Relaxed crystal structures

AgMo(PO4)F2 (Cmcm), relaxed in r2SCAN+rVV10:
{"group": "Cmcm", "cell": {"a": 6.508, "b": 12.598, "c": 6.339}, "sites": [["Ag", "4c", 0, 0.0009, 0.25], ["Mo", "4c", 0, 0.6715, 0.25], ["P", "4c", 0, 0.2399, 0.25], ["O", "8f", 0, 0.3128, 0.0583], ["O", "8g", 0.1836, 0.1626, 0.25], ["F", "4c", 0, 0.5228, 0.25], ["F", "4c", 0, 0.8311, 0.25]]}

AgMo(PO4)F2 (P-1), relaxed in r2SCAN+rVV10:
{"group": "P-1", "cell": {"a": 6.394, "b": 6.498, "c": 6.434, "alpha": 103.31, "beta": 102.82, "gamma": 91.68}, "sites": [["Ag", "1g", 0, 0.5, 0.5], ["Ag", "1f", 0.5, 0, 0.5], ["Mo", "2i", 0.2843, 0.29, 0.1344], ["P", "2i", 0.7472, 0.2511, -0.0096], ["O", "2i", 0.5887, 0.333, 0.1343], ["O", "2i", 0.2476, 0.6082, 0.1686], ["O", "2i", 0.966, 0.2551, 0.1502], ["O", "2i", 0.3278, 0.976, 0.1482], ["F", "2i", 0.3295, 0.3351, 0.4502], ["F", "2i", 0.1854, 0.2225, 0.8236]]}

AgMo(PO4)F2 (P-1), relaxed in r2SCAN+rVV10:
{"group": "P-1", "cell": {"a": 5.628, "b": 6.745, "c": 7.855, "alpha": 73.26, "beta": 68.12, "gamma": 88.94}, "sites": [["Ag", "1c", 0, 0.5, 0], ["Ag", "1e", 0.5, 0.5, 0], ["Mo", "2i", 0.2311, 0.0048, -0.0075], ["P", "2i", 0.8059, 0.7886, 0.4004], ["O", "2i", 0.9656, 0.1847, 0.0803], ["O", "2i", 0.4916, 0.1742, 0.0374], ["O", "2i", 0.0885, 0.817, 0.2864], ["O", "2i", 0.6336, 0.806, 0.2907], ["F", "2i", 0.7317, 0.9326, 0.5275], ["F", "2i", 0.7334, 0.5761, 0.556]]}

AgPO2F2 (Pnma), no spin, relaxed in r2SCAN+rVV10:
{"group": "Pnma", "cell": {"a": 7.342, "b": 5.639, "c": 7.656}, "sites": [["Ag", "4c", 0.1549, 0.25, 0.188], ["P", "4c", 0.092, 0.25, 0.6933], ["F", "4c", 0.9287, 0.25, 0.5612], ["F", "4c", 0.2501, 0.25, 0.557], ["O", "8d", 0.0948, 0.019, 0.7859]]}

AgMo(PO4)F2 (P21/c), relaxed in r2SCAN+rVV10:
{"group": "P2_1/n", "cell": {"a": 5.344, "b": 9.653, "c": 8.841, "beta": 96.57}, "sites": [["Ag", "4e", 0.7994, 0.4612, 0.0691], ["Mo", "4e", 0.4057, 0.3136, 0.309], ["P", "4e", 0.9098, 0.138, 0.1865], ["O", "4e", 0.1627, 0.1568, 0.2884], ["O", "4e", 0.9057, 0.2261, 0.0426], ["O", "4e", 0.6958, 0.1805, 0.2808], ["O", "4e", 0.8842, 0.9829, 0.1466], ["F", "4e", 0.113, 0.4255, 0.3141], ["F", "4e", 0.3926, 0.3554, 0.0885]]}

AgMo(PO4)F2 (P212121), relaxed in r2SCAN+rVV10:
{"group": "P2_12_12_1", "cell": {"a": 10.191, "b": 6.459, "c": 6.875}, "sites": [["Ag", "4a", -0.0089, 0.015, 0.7332], ["Mo", "4a", 0.8465, 0.251, 0.184], ["P", "4a", 0.8445, 0.7507, 0.2986], ["O", "4a", 0.9634, 0.7521, 0.4369], ["O", "4a", 0.7126, 0.7494, 0.4098], ["O", "4a", 0.8498, 0.5573, 0.1716], ["O", "4a", 0.8478, 0.9447, 0.1722], ["F", "4a", 0.9057, 0.2515, 0.4515], ["F", "4a", 0.663, 0.2482, 0.2891]]}

AgMo(PO4)F2 (P-1), relaxed in r2SCAN+rVV10:
{"group": "P-1", "cell": {"a": 6.251, "b": 3.998, "c": 38.717, "alpha": 88.68, "beta": 84.9, "gamma": 89.85}, "sites": [["Ag", "2i", 0.1687, 0.7613, 0.4471], ["Ag", "2i", 0.6428, 0.7607, 0.4471], ["Ag", "2i", 0.8879, 0.2547, 0.4806], ["Ag", "2i", 0.3852, 0.2541, 0.4811], ["Mo", "2i", 0.1561, 0.5027, 0.1456], ["Mo", "2i", 0.7018, 0.9265, 0.0617], ["Mo", "2i", 1.0168, 0.9146, 0.3518], ["Mo", "2i", 0.5595, 0.3591, 0.2691], ["P", "2i", 0.6538, 0.2135, 0.1429], ["P", "2i", 0.2041, 0.2158, 0.0644], ["P", "2i", 0.5139, 0.6534, 0.3498], ["P", "2i", 1.0626, 0.6423, 0.2712], ["O", "2i", 0.4582, 0.4156, 0.1556], ["O", "2i", 0.8531, 0.4262, 0.1354], ["O", "2i", 0.2467, 0.4283, 0.095], ["O", "2i", 0.1575, 0.9262, 0.1441], ["O", "2i", 0.3997, 0.0137, 0.0517], ["O", "2i", 1.0047, 0.0032, 0.0719], ["O", "2i", 0.6112, 1.0009, 0.1124], ["O", "2i", 0.7004, 0.5031, 0.0632], ["O", "2i", 0.3217, 0.8491, 0.3651], ["O", "2i", 0.7084, 0.8712, 0.3412], ["O", "2i", 0.1096, 0.856, 0.3016], ["O", "2i", 1.0165, 0.3507, 0.3522], ["O", "2i", 0.2573, 0.4401, 0.2585], ["O", "2i", 0.8631, 0.4322, 0.2795], ["O", "2i", 0.4642, 0.4376, 0.3199], ["O", "2i", 0.5577, 0.9348, 0.2706], ["F", "2i", 0.075, 0.3839, 0.1917], ["F", "2i", 0.6953, 0.9741, 0.1731], ["F", "2i", 0.7827, 0.0451, 0.0156], ["F", "2i", 0.1626, 0.4554, 0.0342], ["F", "2i", 0.9284, 0.8154, 0.4004], ["F", "2i", 0.5669, 0.4156, 0.3803], ["F", "2i", 0.6427, 0.4756, 0.2231], ["F", "2i", 1.019, 0.8826, 0.2413]]}

AgMo(PO4)F2 (P-1), relaxed in r2SCAN+rVV10:
{"group": "P-1", "cell": {"a": 6.225, "b": 4.078, "c": 37.295, "alpha": 87.72, "beta": 87.25, "gamma": 89.79}, "sites": [["Ag", "2i", 0.8771, 0.2789, 0.4437], ["Ag", "2i", 0.3858, 0.2635, 0.4429], ["Ag", "2i", 0.1319, 0.7575, 0.4822], ["Ag", "2i", 0.6269, 0.7572, 0.4824], ["Mo", "2i", 0.1937, 0.4872, 0.1498], ["Mo", "2i", 0.7189, 0.9153, 0.0633], ["Mo", "2i", 0.105, 0.818, 0.36], ["Mo", "2i", 0.6257, 0.3253, 0.278], ["P", "2i", 0.6912, 0.1948, 0.1471], ["P", "2i", 0.2214, 0.208, 0.0661], ["P", "2i", 0.6007, 0.5857, 0.3634], ["P", "2i", 0.1273, 0.6163, 0.2774], ["O", "2i", 0.4986, 0.3925, 0.1601], ["O", "2i", 0.8885, 0.4062, 0.1391], ["O", "2i", 0.2716, 0.4137, 0.0976], ["O", "2i", 0.1947, 0.9013, 0.1486], ["O", "2i", 0.414, 0.0102, 0.0531], ["O", "2i", 0.0241, -0.0033, 0.074], ["O", "2i", 0.6412, -0.0111, 0.1156], ["O", "2i", 0.7179, 0.5012, 0.0645], ["O", "2i", 0.4062, 0.8174, 0.3717], ["O", "2i", 0.7952, 0.8131, 0.354], ["O", "2i", 0.1727, 0.8434, 0.3078], ["O", "2i", 0.6381, 0.3695, 0.3963], ["O", "2i", 0.3225, 0.4206, 0.2658], ["O", "2i", 0.9328, 0.4062, 0.2876], ["O", "2i", 0.548, 0.4018, 0.3297], ["O", "2i", 0.6253, 0.9111, 0.279], ["F", "2i", 0.1236, 0.3558, 0.1973], ["F", "2i", 0.7407, 0.9551, 0.1783], ["F", "2i", 0.7881, 0.0455, 0.0157], ["F", "2i", 0.1721, 0.4484, 0.0349], ["F", "2i", 1.0364, 0.8007, 0.4122], ["F", "2i", 0.1044, 0.3181, 0.3619], ["F", "2i", 0.6969, 0.4537, 0.2302], ["F", "2i", 0.0738, 0.8456, 0.2456]]}

AgMo(PO4)F2 (P-1), relaxed in r2SCAN+rVV10:
{"group": "P-1", "cell": {"a": 6.295, "b": 4.012, "c": 37.842, "alpha": 86.52, "beta": 87.92, "gamma": 89.85}, "sites": [["Ag", "2i", 0.3513, 0.2543, 0.4906], ["Ag", "2i", 0.7626, 0.2745, 0.4583], ["Ag", "2i", 0.0558, 0.767, 0.474], ["Ag", "2i", 0.4686, 0.7839, 0.4401], ["Mo", "2i", 0.2098, 0.4472, 0.1484], ["Mo", "2i", 0.7275, 0.9048, 0.0627], ["Mo", "2i", 0.151, 0.7719, 0.3592], ["Mo", "2i", 0.6651, 0.2609, 0.2736], ["P", "2i", 0.7065, 0.1637, 0.1457], ["P", "2i", 0.2307, 0.1884, 0.0654], ["P", "2i", 0.6501, 0.5236, 0.356], ["P", "2i", 0.1694, 0.536, 0.2764], ["O", "2i", 0.5151, 0.3607, 0.1581], ["O", "2i", 0.9035, 0.3765, 0.1386], ["O", "2i", 0.2805, 0.3895, 0.0967], ["O", "2i", 0.2105, 0.8696, 0.1468], ["O", "2i", 0.4222, -0.0086, 0.053], ["O", "2i", 0.0338, -0.0243, 0.0725], ["O", "2i", 0.6567, -0.0375, 0.1144], ["O", "2i", 0.7268, 0.4824, 0.0643], ["O", "2i", 0.4648, 0.7081, 0.3731], ["O", "2i", 0.8403, 0.7435, 0.3476], ["O", "2i", 0.2251, 0.7342, 0.3078], ["O", "2i", 0.153, 0.2084, 0.3596], ["O", "2i", 0.3592, 0.3396, 0.2634], ["O", "2i", -0.028, 0.3262, 0.2842], ["O", "2i", 0.586, 0.3248, 0.3256], ["O", "2i", 0.664, 0.837, 0.2753], ["F", "2i", 0.148, 0.309, 0.1955], ["F", "2i", 0.7543, 0.9129, 0.1766], ["F", "2i", 0.7893, 0.0427, 0.0156], ["F", "2i", 0.183, 0.4394, 0.0345], ["F", "2i", 0.0791, 0.6563, 0.4086], ["F", "2i", 0.7158, 0.2656, 0.3862], ["F", "2i", 0.7305, 0.396, 0.2267], ["F", "2i", 0.1191, 0.7902, 0.246]]}

AgMo(PO4)F2 (P21/m), relaxed in r2SCAN+rVV10:
{"group": "P2_1/m", "cell": {"a": 4.105, "b": 6.419, "c": 8.97, "beta": 101.57}, "sites": [["Ag", "2a", 0, 0, 0], ["Mo", "2e", 0.3677, 0.25, 0.6745], ["P", "2e", 0.4131, 0.25, 0.3081], ["O", "2e", 0.1453, 0.25, 0.165], ["O", "2e", 0.2614, 0.25, 0.4525], ["O", "4f", 0.3645, 0.5557, 0.6863], ["F", "2e", 0.4707, 0.25, 0.8977], ["F", "2e", 0.8675, 0.25, 0.6784]]}

AgMo(PO4)F2 (P212121), relaxed in r2SCAN+U:
{"group": "P2_12_12_1", "cell": {"a": 10.089, "b": 6.469, "c": 7.409}, "sites": [["Ag", "4a", 0.9919, 0.0216, 0.6547], ["Mo", "4a", 0.8371, 0.2468, 0.1766], ["P", "4a", 0.841, 0.7481, 0.296], ["O", "4a", 0.9658, 0.7535, 0.4146], ["O", "4a", 0.7155, 0.7446, 0.4161], ["O", "4a", 0.8411, 0.5568, 0.1753], ["O", "4a", 0.835, 0.9397, 0.1755], ["F", "4a", 0.8947, 0.2492, 0.4247], ["F", "4a", 0.6476, 0.2392, 0.2661]]}

AgMo(PO4)F2 (P-1), relaxed in r2SCAN+U:
{"group": "P-1", "cell": {"a": 6.301, "b": 4.154, "c": 37.803, "alpha": 84.56, "beta": 87.58, "gamma": 89.73}, "sites": [["Ag", "2i", 0.3578, 0.2595, 0.4922], ["Ag", "2i", 0.7642, 0.285, 0.4562], ["Ag", "2i", 0.0654, 0.775, 0.4763], ["Ag", "2i", 0.466, 0.7964, 0.4388], ["Mo", "2i", 0.2006, 0.402, 0.1512], ["Mo", "2i", 0.7222, 0.8821, 0.0648], ["Mo", "2i", 0.1167, 0.6087, 0.3649], ["Mo", "2i", 0.6391, 0.1722, 0.2822], ["P", "2i", 0.698, 0.1189, 0.1482], ["P", "2i", 0.2249, 0.1653, 0.0679], ["P", "2i", 0.6185, 0.3884, 0.367], ["P", "2i", 0.1412, 0.4556, 0.2824], ["O", "2i", 0.5064, 0.3075, 0.1602], ["O", "2i", 0.895, 0.3262, 0.1417], ["O", "2i", 0.2707, 0.3499, 0.0994], ["O", "2i", 0.201, 0.8082, 0.1499], ["O", "2i", 0.4164, 0.9766, 0.0559], ["O", "2i", 0.0278, 0.9581, 0.0744], ["O", "2i", 0.6522, 0.9342, 0.1167], ["O", "2i", 0.7218, 0.4759, 0.0661], ["O", "2i", 0.4234, 0.6059, 0.3758], ["O", "2i", 0.8096, 0.6208, 0.3584], ["O", "2i", 0.1828, 0.6599, 0.3129], ["O", "2i", 0.6631, 0.1581, 0.3991], ["O", "2i", 0.3345, 0.2679, 0.2716], ["O", "2i", 0.9461, 0.2484, 0.2909], ["O", "2i", 0.5667, 0.2283, 0.3335], ["O", "2i", 0.6392, 0.7661, 0.2833], ["F", "2i", 0.1405, 0.2425, 0.1983], ["F", "2i", 0.7413, 0.8647, 0.1792], ["F", "2i", 0.7819, 0.0408, 0.0177], ["F", "2i", 0.1817, 0.4199, 0.0369], ["F", "2i", 0.0599, 0.5641, 0.4166], ["F", "2i", 0.12, 0.1095, 0.3658], ["F", "2i", 0.7011, 0.3302, 0.2349], ["F", "2i", 0.0946, 0.7002, 0.2507]]}

AgMo(PO4)F2 (I-4), relaxed in r2SCAN+rVV10:
{"group": "I-4", "cell": {"a": 12.662, "c": 6.432}, "sites": [["Ag", "8g", 0.0191, 0.107, 0.1433], ["Mo", "8g", 0.1356, 0.654, 0.2437], ["P", "8g", 0.1313, 0.7287, 0.7268], ["O", "8g", 0.0097, 0.3519, 0.2652], ["O", "8g", 0.1276, 0.6738, 0.9341], ["O", "8g", 0.1571, 0.6511, 0.5553], ["O", "8g", 0.1711, 0.1985, 0.2749], ["F", "8g", 0.0178, 0.7693, 0.6827], ["F", "8g", 0.1333, 0.8084, 0.2759]]}

AgMo(PO4)F2 (C2), relaxed in r2SCAN+U:
{"group": "C2", "cell": {"a": 18.045, "b": 6.46, "c": 12.809, "beta": 134.42}, "sites": [["Ag", "4c", 0.0174, 0, 0.4108], ["Ag", "4c", 0.1056, 0.7141, 0.6243], ["Mo", "4c", 0.1339, 0.092, 0.9812], ["Mo", "4c", 0.1559, 0.107, 0.2977], ["P", "4c", 0.1311, 0.5794, 0.9], ["P", "4c", 0.2305, 0.6217, 0.3606], ["O", "4c", 0.0101, 0.1132, 0.169], ["O", "4c", 0.1261, 0.7831, 0.9523], ["O", "4c", 0.149, 0.0847, 0.1325], ["O", "4c", 0.1509, 0.4044, 0.9952], ["O", "4c", 0.1553, 0.7933, 0.3122], ["O", "4c", 0.1706, 0.1234, 0.4761], ["O", "4c", 0.1765, 0.4153, 0.3041], ["O", "4c", 0.2003, 0.5807, 0.8719], ["F", "4c", 0.0207, 0.5414, 0.7459], ["F", "4c", 0.1408, 0.115, 0.8358], ["F", "4c", 0.193, 0.5737, 0.5664], ["F", "4c", 0.2297, 0.1632, 0.7126]]}
